Relaxed structures from a DFT study of a Ge dangling bond (backed by two Ge and one O) near the interface of GeO2 on Ge(001)

They can include metastable forms and reference structures, such as a clean host or a free molecule. Learned potentials proposed many of the starting structures, and made any amorphous part.

A reaction's end (Ge124H7O64, net moment 1 μB), relaxed in r2SCAN:
195
Lattice="11.3532 0 0 0 11.3532 0 0.4811 -0.3806 28.5721" pbc="T T T"
O 5.07 4.717 0.103
H 4.329 9.262 0.051
O 5.745 0.591 0.575
O 3.154 2.817 0.813
O 8.574 8.227 0.788
H 11.14 5.414 1.015
Ge 7.176 1.372 1.307
Ge 2.016 7.441 1.317
Ge 9.743 9.49 1.294
Ge 1.964 1.64 1.428
Ge 4.281 4.002 1.516
Ge 10.181 4.35 1.54
Ge 3.862 9.16 1.482
Ge 7.463 7.104 1.668
Ge 8.597 11.201 2.634
Ge 2.96 5.633 2.735
Ge 0.189 8.424 2.653
Ge 3.065 11.178 2.689
Ge 0.193 2.746 2.751
Ge 5.914 2.785 2.847
Ge 5.746 8.357 2.845
Ge 8.761 5.599 3.034
Ge 10.084 1.261 4.073
Ge 1.54 9.89 4.138
Ge 4.501 1.245 4.156
Ge 1.578 4.193 4.178
Ge 7.204 9.86 4.159
Ge 7.279 4.168 4.312
Ge 4.42 6.904 4.261
Ge 10.239 7.056 4.26
Ge 3.05 2.729 5.521
Ge 8.741 2.695 5.585
Ge 2.993 8.43 5.553
Ge 8.707 8.468 5.556
Ge 0.14 11.267 5.576
Ge 5.883 11.256 5.648
Ge 0.242 5.592 5.664
Ge 5.844 5.554 5.7
Ge 1.606 1.339 6.951
Ge 7.328 1.311 7.036
Ge 4.436 4.105 7.047
Ge 10.148 4.144 7.005
Ge 1.658 7.01 7.045
Ge 7.312 7.032 6.992
Ge 4.438 9.819 6.996
Ge 10.109 9.852 7.026
Ge 3.028 -0.083 8.368
Ge 0.233 2.748 8.417
Ge 5.901 2.723 8.434
Ge 8.726 5.593 8.382
Ge 0.204 8.418 8.413
Ge 5.892 8.429 8.419
Ge 8.73 -0.088 8.47
Ge 3.066 5.58 8.457
Ge 4.456 1.305 9.81
Ge 7.329 4.181 9.803
Ge 10.144 6.99 9.822
Ge 1.649 9.839 9.797
Ge 10.185 1.332 9.852
Ge 1.638 4.159 9.86
Ge 4.517 6.995 9.856
Ge 7.299 9.841 9.866
Ge 0.262 -0.117 11.23
Ge 5.849 -0.093 11.249
Ge 8.769 2.801 11.216
Ge 0.206 5.583 11.248
Ge 8.75 8.415 11.249
Ge 3.094 8.457 11.223
Ge 3.093 2.741 11.251
Ge 5.939 5.565 11.258
Ge 1.703 1.273 12.642
Ge 7.284 1.403 12.554
Ge 1.662 7.027 12.588
Ge 10.196 9.836 12.65
Ge 4.523 4.155 12.682
Ge 10.173 4.172 12.709
Ge 7.357 6.98 12.671
Ge 4.471 9.853 12.728
Ge 8.709 -0.009 13.886
Ge 0.283 2.672 14.012
Ge 3.077 5.623 13.995
Ge 5.955 2.744 14.121
Ge 8.774 5.617 14.147
Ge 0.319 8.425 14.069
Ge 5.927 8.398 14.063
Ge 3.083 -0.066 14.2
Ge 7.405 9.88 15.315
Ge 10.159 1.266 15.376
Ge 1.749 4.095 15.353
Ge 4.423 7.045 15.476
Ge 10.277 7.023 15.53
Ge 4.618 1.278 15.612
Ge 7.361 4.182 15.572
Ge 1.667 9.819 15.632
Ge 9.264 8.969 16.584
Ge 11.492 5.25 16.735
Ge 11.011 10.78 16.72
Ge 9.068 2.919 16.814
Ge 5.701 5.479 16.838
Ge 3.414 3.047 16.852
Ge 6.068 11.114 16.901
Ge 3.026 8.334 17.037
O 10.255 4.131 17.32
O 4.52 4.302 17.483
H 6.953 0.609 17.82
O 1.052 5.499 18.247
O 6.419 6.437 18.154
O 8.486 8.707 18.16
O 10.925 0.203 18.329
O 2.588 2.409 18.285
Ge 4.668 9.654 18.307
O 8.605 2.23 18.386
H 0.831 4.782 18.879
H 1.939 6.53 19.131
O 3.906 11.006 19.172
O 6.706 3.87 19.521
O 10.692 7.514 19.647
O 5.5 8.74 19.591
Ge 6.329 7.208 19.728
O 2.261 7.263 19.71
Ge 9.181 8.408 19.734
O 1.053 9.775 19.825
Ge 8.249 3.077 19.865
Ge 11.026 10.85 19.918
Ge 2.572 2.862 19.969
O 0.979 3.567 20.211
O 3.767 4.101 20.263
O 9.547 4.159 20.332
Ge 0.874 8.106 20.324
O 9.592 9.966 20.444
O 7.899 7.498 20.484
Ge 5.44 4.373 20.653
Ge 3.942 0.15 20.833
O 5.57 6.099 20.868
O 11.327 0.827 20.976
O 2.791 1.458 20.978
O 5.558 0.691 21.24
O 8.018 1.935 21.167
Ge 10.996 3.956 21.296
O 3.499 10.148 21.833
O 11.411 5.526 21.876
Ge 6.513 1.893 22.068
O 5.808 3.501 22.13
O 0.85 8.15 22.069
O 10.744 2.874 22.634
O 5.609 8.295 22.633
Ge 11.138 1.163 22.675
Ge 11.626 6.812 23.021
Ge 4.369 9.445 23.165
O 9.913 0.12 23.294
O 3.333 2.786 23.54
O 10.091 7.375 23.646
O 1.19 0.965 23.701
O 6.902 1.501 23.708
H 3.826 3.542 23.886
O 7.481 6.207 23.901
Ge 5.959 7.087 23.879
O 4.482 6.107 24.058
O 3.158 8.646 24.138
O 4.981 10.795 24.092
O 1.489 6.353 24.197
Ge 6.5 0.077 24.625
Ge 2.064 2.2 24.579
O 7.86 10.326 24.638
Ge 3.06 6.99 24.678
Ge 9.025 6.55 24.755
Ge 9.456 -0.309 24.935
O 1.02 3.55 24.936
O 9.983 5.133 25.143
O 5.921 8.202 25.247
O 10.445 9.722 25.5
H 9.434 0.873 25.882
O 2.799 1.463 25.982
Ge 11.238 4.273 26.027
O 8.613 7.535 26.147
O 6.34 0.668 26.268
O 3.053 6.823 26.419
O 1.642 10.166 26.477
Ge 6.976 7.991 26.611
O 10.408 2.955 26.842
Ge 11.458 9.439 26.878
O 11.718 7.722 26.995
Ge 2.611 0.126 27.07
O 0.834 5.108 27.246
O 6.271 6.605 27.395
Ge 1.67 6.647 27.507
O 6.867 9.471 27.528
O 4.146 10.743 27.48
O 8.166 4.409 27.629
Ge 5.883 10.947 27.556
Ge 9.345 3.227 28.224
O 10.72 9.961 28.383
O 1.749 0.657 28.497
O 8.539 1.678 28.5
Ge 6.952 5.387 28.467

A reaction's end (Ge124H7O64, net moment 1 μB), relaxed in r2SCAN:
195
Lattice="11.3532 0 0 0 11.3532 0 0.4811 -0.3806 28.5721" pbc="T T T"
O 5.014 4.802 0.106
H 4.353 9.276 0.06
O 5.788 0.555 0.581
O 3.154 2.819 0.821
O 8.571 8.226 0.787
H 11.143 5.425 1.027
Ge 7.206 1.363 1.306
Ge 2.029 7.433 1.275
Ge 9.756 9.47 1.308
Ge 1.961 1.644 1.441
Ge 4.276 4.017 1.512
Ge 10.178 4.354 1.527
Ge 3.86 9.165 1.484
Ge 7.447 7.107 1.656
Ge 0.191 8.392 2.648
Ge 8.6 11.188 2.644
Ge 2.942 5.632 2.737
Ge 3.048 11.175 2.703
Ge 0.175 2.749 2.757
Ge 5.911 2.781 2.828
Ge 5.731 8.352 2.856
Ge 8.738 5.591 3.023
Ge 10.065 1.261 4.085
Ge 1.517 9.876 4.144
Ge 4.484 1.253 4.157
Ge 1.55 4.201 4.188
Ge 7.184 9.861 4.166
Ge 7.253 4.165 4.312
Ge 4.391 6.903 4.271
Ge 10.213 7.045 4.262
Ge 3.018 2.729 5.529
Ge 8.702 2.689 5.597
Ge 2.957 8.42 5.573
Ge 8.675 8.462 5.565
Ge 0.108 11.256 5.585
Ge 5.809 5.544 5.708
Ge 0.202 5.588 5.682
Ge 5.851 11.256 5.657
Ge 1.563 1.337 6.962
Ge 10.1 4.14 7.019
Ge 7.266 7.03 7.003
Ge 4.396 9.82 7.008
Ge 10.063 9.852 7.043
Ge 7.281 1.312 7.059
Ge 4.391 4.105 7.065
Ge 1.603 7.013 7.075
Ge 2.976 -0.089 8.382
Ge 0.17 2.734 8.434
Ge 8.675 5.591 8.395
Ge 5.835 8.422 8.437
Ge 8.674 -0.094 8.497
Ge 5.844 2.718 8.462
Ge 3.004 5.569 8.482
Ge 0.143 8.426 8.451
Ge 4.388 1.294 9.836
Ge 7.272 4.19 9.822
Ge 1.585 9.862 9.834
Ge 10.117 1.331 9.892
Ge 1.562 4.146 9.883
Ge 4.441 6.999 9.879
Ge 10.07 6.989 9.853
Ge 7.232 9.833 9.893
Ge 0.197 -0.098 11.294
Ge 5.77 -0.111 11.281
Ge 2.997 2.712 11.275
Ge 8.694 2.808 11.25
Ge 5.865 5.565 11.271
Ge 11.481 5.575 11.275
Ge 8.662 8.4 11.294
Ge 3.009 8.457 11.255
Ge 7.189 1.409 12.571
Ge 1.573 7.024 12.623
Ge 4.428 4.143 12.661
Ge 7.235 6.982 12.725
Ge 10.13 9.815 12.683
Ge 1.617 1.3 12.752
Ge 10.094 4.184 12.754
Ge 4.374 9.846 12.772
Ge 8.641 -0.002 13.869
Ge 3.029 5.629 13.991
Ge 5.79 2.716 14.123
Ge 11.587 2.78 14.138
Ge 5.79 8.383 14.144
Ge 11.569 8.375 14.147
Ge 8.654 5.602 14.175
Ge 2.973 -0.108 14.278
Ge 7.304 9.912 15.279
Ge 10.081 1.282 15.364
Ge 7.197 4.15 15.529
Ge 4.284 7.018 15.601
Ge 10.114 7.006 15.604
Ge 4.47 1.277 15.674
Ge 1.77 4.366 15.668
Ge 1.539 9.781 15.725
H 2.171 5.676 16.559
Ge 9.128 9.023 16.584
Ge 10.893 10.805 16.733
Ge 8.815 2.813 16.767
Ge 6.002 -0.218 16.879
Ge 5.646 5.456 16.898
Ge 3.352 3.056 17.014
Ge 11.152 5.214 16.979
O 9.788 4.182 17.31
Ge 2.946 8.402 17.257
O 4.602 4.192 17.596
H 6.871 0.623 17.809
O 6.406 6.449 18.172
O 8.326 8.955 18.179
O 10.851 0.218 18.349
O 8.414 2.063 18.327
Ge 4.709 9.704 18.369
O 2.505 2.508 18.478
H 1.363 5.801 18.517
O 0.559 5.255 18.568
O 2.068 7.48 18.595
O 10.636 7.677 19.23
O 3.991 11.079 19.229
O 6.878 3.943 19.594
O 5.486 8.723 19.637
Ge 9.153 8.531 19.659
O 1.12 9.807 19.746
Ge 8.326 2.957 19.823
Ge 6.375 7.221 19.75
Ge 0.909 8.073 19.799
Ge 11.088 10.872 19.925
O 9.811 3.816 20.092
Ge 2.677 2.95 20.164
O 3.949 4.135 20.29
O 7.971 7.532 20.445
O 9.69 9.965 20.515
Ge 5.603 4.389 20.729
Ge 4.037 0.181 20.902
O 1.31 3.733 20.874
O 11.493 0.818 20.982
O 5.705 6.12 20.95
O 2.954 1.515 21.11
O 8.1 1.867 21.167
O 5.674 0.633 21.329
Ge 11.004 3.868 21.359
O 1.171 7.593 21.454
O 3.541 10.172 21.86
Ge 6.626 1.867 22.11
O 10.801 5.439 22.054
O 5.946 3.483 22.187
O 5.696 8.377 22.581
Ge 11.216 1.125 22.685
O 10.63 2.765 22.668
Ge 11.724 6.72 22.758
O 10.069 -0.036 23.249
Ge 4.432 9.464 23.174
O 3.439 2.832 23.625
O 10.412 7.56 23.61
O 1.281 0.993 23.703
O 7.018 1.485 23.749
O 7.687 6.377 23.719
O 1.67 6.247 23.838
Ge 6.1 7.136 23.777
O 4.646 6.111 23.945
H 3.934 3.563 24.016
O 3.218 8.605 24.091
O 5.025 10.8 24.138
Ge 3.154 6.912 24.517
Ge 6.563 0.064 24.647
Ge 2.119 2.242 24.595
Ge 9.223 6.708 24.608
O 7.923 10.314 24.626
Ge 9.518 -0.305 24.894
O 1.028 3.57 24.897
O 10.052 5.241 25.092
O 6.007 8.201 25.181
O 10.472 9.759 25.561
H 9.485 0.949 25.741
O 2.809 1.518 26.03
Ge 11.241 4.306 25.976
O 8.72 7.607 26.038
O 3.056 6.672 26.25
O 6.412 0.655 26.288
Ge 7.077 7.997 26.533
O 1.697 10.185 26.473
O 10.381 2.996 26.779
O 11.8 7.725 26.916
Ge 11.524 9.442 26.889
Ge 2.649 0.149 27.082
O 0.831 5.103 27.228
O 6.372 6.597 27.297
Ge 1.727 6.619 27.418
O 6.898 9.442 27.502
O 4.186 10.763 27.479
O 8.128 4.358 27.643
Ge 5.927 10.924 27.557
Ge 9.359 3.222 28.2
Ge 6.949 5.4 28.441
O 10.804 9.92 28.417
O 1.766 0.645 28.51
O 8.596 1.653 28.508

A reaction's end (Ge124H7O64, net moment 1 μB), relaxed in r2SCAN:
195
Lattice="11.3532 0 0 0 11.3532 0 0.4811 -0.3806 28.5721" pbc="T T T"
O 5.011 4.823 0.097
H 4.357 9.263 0.054
O 5.797 0.565 0.59
O 3.161 2.828 0.81
O 8.571 8.226 0.778
H 11.142 5.432 1.024
Ge 7.218 1.372 1.314
Ge 2.031 7.436 1.285
Ge 9.756 9.471 1.298
Ge 1.966 1.652 1.425
Ge 4.28 4.028 1.504
Ge 10.181 4.359 1.528
Ge 3.864 9.165 1.48
Ge 7.448 7.11 1.656
Ge 0.19 8.399 2.646
Ge 8.605 11.189 2.643
Ge 0.18 2.749 2.749
Ge 2.944 5.633 2.741
Ge 3.05 11.18 2.689
Ge 5.914 2.791 2.825
Ge 5.732 8.354 2.855
Ge 8.739 5.595 3.021
Ge 4.483 1.258 4.146
Ge 10.068 1.265 4.083
Ge 1.518 9.885 4.136
Ge 1.55 4.2 4.187
Ge 7.184 9.863 4.164
Ge 7.254 4.173 4.311
Ge 4.391 6.909 4.273
Ge 10.212 7.051 4.257
Ge 3.018 2.726 5.525
Ge 8.703 2.694 5.594
Ge 2.953 8.428 5.57
Ge 8.673 8.462 5.562
Ge 0.109 11.259 5.582
Ge 5.847 11.26 5.649
Ge 5.809 5.548 5.708
Ge 0.196 5.589 5.675
Ge 1.562 1.339 6.96
Ge 7.277 1.316 7.05
Ge 10.095 4.147 7.022
Ge 7.264 7.034 7.003
Ge 4.392 9.828 7.007
Ge 10.061 9.853 7.036
Ge 4.393 4.101 7.06
Ge 1.599 7.013 7.064
Ge 2.969 -0.084 8.388
Ge 0.174 2.744 8.429
Ge 8.661 5.59 8.403
Ge 5.83 8.425 8.432
Ge 11.489 8.419 8.442
Ge 8.67 -0.091 8.482
Ge 5.843 2.715 8.463
Ge 3.003 5.569 8.464
Ge 4.381 1.304 9.846
Ge 7.257 4.188 9.837
Ge 1.578 9.847 9.825
Ge 10.112 1.337 9.868
Ge 1.573 4.154 9.878
Ge 4.438 6.989 9.865
Ge 10.061 6.99 9.855
Ge 7.226 9.843 9.881
Ge 8.698 2.803 11.245
Ge 3.004 8.434 11.241
Ge 5.762 -0.114 11.279
Ge 11.538 -0.101 11.258
Ge 3.008 2.739 11.294
Ge 5.833 5.557 11.288
Ge 11.488 5.578 11.265
Ge 8.643 8.408 11.284
Ge 7.177 1.417 12.562
Ge 1.571 7.017 12.633
Ge 1.609 1.288 12.704
Ge 4.412 4.162 12.743
Ge 10.117 4.172 12.736
Ge 7.219 6.982 12.712
Ge 10.11 9.837 12.654
Ge 4.373 9.811 12.752
Ge 8.606 -0.011 13.861
Ge 11.579 2.719 14.113
Ge 2.941 5.61 14.091
Ge 8.685 5.618 14.123
Ge 11.556 8.414 14.096
Ge 2.98 -0.112 14.209
Ge 5.839 2.729 14.156
Ge 5.753 8.343 14.163
Ge 7.294 9.875 15.276
Ge 10.034 1.281 15.352
Ge 7.261 4.22 15.533
Ge 10.159 6.999 15.538
Ge 4.472 1.238 15.617
Ge 1.638 4.155 15.565
Ge 4.221 6.998 15.663
Ge 1.513 9.84 15.662
Ge 9.131 8.966 16.548
Ge 10.846 10.799 16.704
Ge 8.923 2.92 16.77
Ge 6.011 -0.215 16.86
Ge 3.354 2.996 16.929
Ge 5.611 5.407 16.895
Ge 11.35 5.361 16.993
Ge 2.896 8.508 17.222
O 10.09 4.149 17.27
O 4.865 3.846 17.383
H 6.878 0.648 17.773
O 8.326 8.824 18.143
O 3.063 5.468 18.192
O 6.349 6.373 18.208
O 10.808 0.221 18.32
O 8.47 2.161 18.318
O 2.542 2.418 18.41
Ge 4.693 9.733 18.354
H 2.496 6.199 18.509
O 1.881 7.683 18.539
H 3.49 5.09 18.982
O 3.961 11.08 19.244
O 10.596 7.605 19.431
O 6.898 3.983 19.645
O 5.411 8.7 19.62
Ge 6.3 7.201 19.747
Ge 9.088 8.49 19.673
Ge 8.341 2.995 19.836
Ge 0.852 8.164 19.884
O 1.009 9.894 19.915
Ge 10.948 10.927 19.922
Ge 2.646 2.876 20.085
O 9.79 3.907 20.13
O 3.991 4.009 20.231
O 7.882 7.524 20.466
O 9.548 9.995 20.46
O 1.263 3.799 20.593
Ge 5.61 4.377 20.767
Ge 4 0.184 20.913
O 11.314 0.914 20.948
O 5.588 6.113 20.948
O 2.847 1.478 21.097
O 8.102 1.884 21.166
O 5.627 0.697 21.309
Ge 11.04 3.903 21.341
O 1.272 7.607 21.485
O 3.543 10.173 21.884
O 10.898 5.476 22.034
Ge 6.629 1.871 22.116
O 5.945 3.489 22.231
O 5.715 8.378 22.588
Ge 11.185 1.157 22.68
O 10.726 2.84 22.689
Ge 0.442 6.746 22.783
Ge 4.45 9.462 23.185
O 10.014 0.034 23.261
O 3.411 2.81 23.574
O 10.464 7.571 23.619
O 1.261 0.972 23.676
O 7.039 1.469 23.744
O 7.733 6.404 23.727
Ge 6.143 7.157 23.798
O 1.727 6.238 23.862
H 3.95 3.495 23.989
O 4.699 6.12 23.983
O 3.251 8.604 24.119
O 5.048 10.808 24.129
Ge 2.118 2.207 24.577
Ge 9.27 6.724 24.62
Ge 3.202 6.912 24.555
Ge 6.583 0.059 24.659
O 7.945 10.311 24.66
Ge 9.533 -0.292 24.921
O 1.059 3.546 24.926
O 10.095 5.249 25.087
O 6.057 8.234 25.191
O 10.539 9.779 25.521
H 9.503 0.941 25.798
O 2.848 1.459 25.976
Ge 11.265 4.299 25.987
O 8.769 7.63 26.047
O 6.423 0.659 26.294
O 3.089 6.675 26.284
Ge 7.123 8.013 26.546
O 1.738 10.14 26.501
O 10.384 2.999 26.778
O 0.456 7.706 26.895
Ge 11.543 9.426 26.88
Ge 2.674 0.13 27.077
O 0.858 5.094 27.235
O 6.41 6.602 27.278
Ge 1.741 6.617 27.433
O 6.936 9.453 27.522
O 4.212 10.755 27.486
O 8.129 4.353 27.642
Ge 5.95 10.926 27.57
Ge 9.364 3.224 28.204
Ge 6.957 5.404 28.439
O 10.799 9.909 28.393
O 1.779 0.668 28.48
O 8.606 1.653 28.508

A reaction's end (Ge124H7O64, net moment 1 μB), relaxed in r2SCAN:
195
Lattice="11.3532 0 0 0 11.3532 0 0.4811 -0.3806 28.5721" pbc="T T T"
O 5.017 4.805 0.101
H 4.355 9.255 0.054
O 5.785 0.559 0.595
O 3.163 2.816 0.815
O 8.577 8.219 0.783
H 11.148 5.416 1.02
Ge 7.213 1.363 1.309
Ge 2.029 7.428 1.279
Ge 9.759 9.464 1.31
Ge 1.966 1.641 1.426
Ge 4.282 4.015 1.507
Ge 10.183 4.346 1.524
Ge 3.864 9.154 1.479
Ge 7.454 7.1 1.654
Ge 8.604 11.181 2.644
Ge 0.181 2.737 2.748
Ge 2.945 5.624 2.736
Ge 0.194 8.387 2.651
Ge 3.052 11.168 2.688
Ge 5.917 2.779 2.828
Ge 5.737 8.343 2.85
Ge 8.745 5.583 3.019
Ge 4.489 1.242 4.147
Ge 10.073 1.25 4.081
Ge 1.526 9.87 4.138
Ge 1.556 4.185 4.182
Ge 7.189 9.848 4.162
Ge 7.263 4.158 4.311
Ge 4.4 6.894 4.267
Ge 10.22 7.033 4.26
Ge 3.024 2.713 5.523
Ge 8.712 2.677 5.593
Ge 2.967 8.412 5.566
Ge 8.679 8.446 5.56
Ge 0.116 11.244 5.582
Ge 5.855 11.243 5.648
Ge 5.816 5.533 5.706
Ge 0.208 5.569 5.675
Ge 1.571 1.324 6.958
Ge 7.289 1.294 7.047
Ge 10.108 4.125 7.02
Ge 7.274 7.016 7.003
Ge 4.405 9.81 7.007
Ge 10.072 9.833 7.035
Ge 4.401 4.085 7.058
Ge 1.62 6.99 7.057
Ge 2.982 -0.1 8.383
Ge 0.185 2.722 8.434
Ge 8.674 5.567 8.395
Ge 0.156 8.393 8.425
Ge 5.843 8.408 8.435
Ge 8.683 -0.111 8.484
Ge 5.852 2.692 8.457
Ge 3.02 5.552 8.471
Ge 4.389 1.286 9.845
Ge 7.272 4.159 9.823
Ge 10.084 6.965 9.836
Ge 1.595 9.819 9.806
Ge 10.128 1.308 9.876
Ge 1.585 4.135 9.881
Ge 4.46 6.972 9.875
Ge 7.24 9.824 9.888
Ge 8.703 2.776 11.243
Ge 3.017 8.423 11.241
Ge 0.209 -0.144 11.25
Ge 5.769 -0.136 11.286
Ge 3.022 2.724 11.298
Ge 5.88 5.543 11.281
Ge 11.492 5.552 11.266
Ge 8.686 8.39 11.266
Ge 7.187 1.387 12.572
Ge 1.574 7.007 12.618
Ge 1.63 1.24 12.69
Ge 10.121 4.136 12.74
Ge 4.448 4.158 12.722
Ge 7.275 6.968 12.703
Ge 10.143 9.8 12.663
Ge 4.377 9.79 12.772
Ge 8.625 -0.052 13.851
Ge 2.937 5.575 14.035
Ge 11.554 2.626 14.077
Ge 5.794 8.302 14.133
Ge 11.586 8.384 14.132
Ge 2.998 -0.118 14.24
Ge 5.848 2.725 14.156
Ge 8.723 5.607 14.152
Ge 7.318 9.822 15.256
Ge 10.009 1.242 15.36
Ge 1.652 4.052 15.441
Ge 7.263 4.207 15.542
Ge 4.517 1.233 15.643
Ge 10.191 6.981 15.603
Ge 1.53 9.842 15.696
Ge 3.837 6.721 16.009
Ge 9.15 8.966 16.581
Ge 10.86 10.797 16.726
Ge 6.091 -0.216 16.847
Ge 8.908 2.885 16.786
Ge 3.364 2.993 16.944
Ge 11.381 5.208 16.853
Ge 5.643 5.398 16.95
H 2.925 5.843 16.963
O 10.124 4.049 17.294
Ge 2.927 8.602 17.32
O 4.733 3.966 17.548
H 7.005 0.664 17.694
O 6.406 6.394 18.218
O 8.321 8.87 18.16
O 10.831 0.213 18.336
O 8.451 2.165 18.35
O 2.456 2.528 18.401
O 0.764 5.533 18.419
Ge 4.776 9.789 18.371
O 2.154 7.77 18.714
H 0.677 4.754 18.995
O 4.021 -0.21 19.237
O 10.646 7.725 19.334
O 6.768 3.929 19.613
O 5.493 8.747 19.625
Ge 9.122 8.534 19.678
Ge 6.349 7.229 19.762
Ge 8.255 3.015 19.855
Ge 0.921 8.157 19.878
Ge 10.969 10.925 19.95
O 1.027 9.906 19.976
Ge 2.602 2.952 20.09
O 9.665 3.975 20.196
O 3.856 4.142 20.309
O 1.106 3.746 20.532
O 7.942 7.529 20.467
O 9.537 10.038 20.481
Ge 5.513 4.416 20.749
Ge 3.972 0.231 20.912
O 11.286 0.937 20.963
O 5.629 6.148 20.955
O 2.808 1.52 21.059
O 8.042 1.919 21.198
O 5.582 0.734 21.367
Ge 10.935 3.904 21.389
O 1.228 7.609 21.509
O 3.518 10.209 21.87
Ge 6.569 1.933 22.148
O 10.859 5.471 22.093
O 5.883 3.548 22.226
O 5.695 8.413 22.589
Ge 11.157 1.154 22.694
O 10.657 2.828 22.729
Ge 0.407 6.762 22.802
Ge 4.421 9.493 23.174
O 10.004 0.013 23.275
O 3.391 2.807 23.567
O 10.43 7.588 23.639
O 1.241 0.984 23.681
O 7.699 6.417 23.725
O 6.979 1.529 23.778
Ge 6.11 7.174 23.787
O 1.685 6.262 23.897
H 3.913 3.522 23.953
O 4.661 6.143 23.963
O 3.219 8.629 24.1
O 5.008 10.827 24.145
Ge 3.174 6.941 24.549
Ge 2.099 2.219 24.579
Ge 9.235 6.73 24.623
Ge 6.54 0.095 24.664
O 7.899 10.343 24.653
Ge 9.494 -0.283 24.93
O 1.043 3.564 24.914
O 10.058 5.254 25.098
O 6.017 8.232 25.195
O 10.473 9.784 25.562
H 9.467 0.96 25.794
O 2.826 1.479 25.985
Ge 11.248 4.313 25.979
O 8.731 7.627 26.054
O 6.39 0.673 26.31
O 3.079 6.713 26.284
Ge 7.086 8.011 26.546
O 1.702 10.166 26.479
O 10.384 3.003 26.776
O 11.792 7.722 26.911
Ge 11.52 9.441 26.889
Ge 2.653 0.138 27.072
O 0.848 5.107 27.224
O 6.381 6.602 27.295
Ge 1.729 6.63 27.426
O 6.909 9.453 27.52
O 4.184 10.754 27.495
O 8.129 4.355 27.638
Ge 5.924 10.927 27.573
Ge 9.36 3.221 28.198
Ge 6.953 5.4 28.438
O 10.806 9.919 28.419
O 1.766 0.667 28.485
O 8.597 1.651 28.504
